Relaxed crystal structures

Sc6Ga2O (Fm-3m), relaxed in r2SCAN:
{"group": "Fm-3m", "cell": {"a": 8.753}, "sites": [["Sc", "24e", 0.2517, 0, 0], ["Ga", "8c", 0.25, 0.25, 0.25], ["O", "4a", 0, 0, 0]]}

ScMn2Ga5 (I4/mmm), relaxed in r2SCAN:
{"group": "I4/mmm", "cell": {"a": 3.974, "c": 15.739}, "sites": [["Sc", "2a", 0, 0, 0], ["Mn", "4e", 0, 0, 0.2416], ["Ga", "2b", 0, 0, 0.5], ["Ga", "8g", 0, 0.5, 0.1354]]}

Sc2NpO6 (P42/mnm), relaxed in r2SCAN:
{"group": "P4_2/mnm", "cell": {"a": 4.852, "c": 9.748}, "sites": [["Sc", "4e", 0, 0, 0.3352], ["Np", "2a", 0, 0, 0], ["O", "4f", 0.3034, 0.3034, 0], ["O", "8j", 0.3092, 0.3092, 0.337]]}

Sc2NpO6 (P321), relaxed in r2SCAN:
{"group": "P321", "cell": {"a": 9.12, "c": 4.752}, "sites": [["Np", "1a", 0, 0, 0], ["Np", "2d", "1/3", "2/3", 0.503], ["Sc", "3e", 0.3633, 0, 0], ["Sc", "3f", 0.6994, 0, 0.5], ["O", "6g", 0.1227, 0.9019, 0.7737], ["O", "6g", 0.4258, 0.5392, 0.7333], ["O", "6g", 0.2283, 0.7828, 0.2729]]}

Sc4FeGa12 (Im-3m), relaxed in r2SCAN:
{"group": "Im-3m", "cell": {"a": 8.275}, "sites": [["Sc", "8c", 0.25, 0.25, 0.25], ["Fe", "2a", 0, 0, 0], ["Ga", "12d", 0.25, 0, 0.5], ["Ga", "12e", 0.2866, 0, 0]]}

Sc4ZnGa12 (Im-3m), relaxed in r2SCAN:
{"group": "Im-3m", "cell": {"a": 8.376}, "sites": [["Sc", "8c", 0.25, 0.25, 0.25], ["Zn", "2a", 0, 0, 0], ["Ga", "12d", 0.25, 0, 0.5], ["Ga", "12e", 0.3009, 0, 0]]}
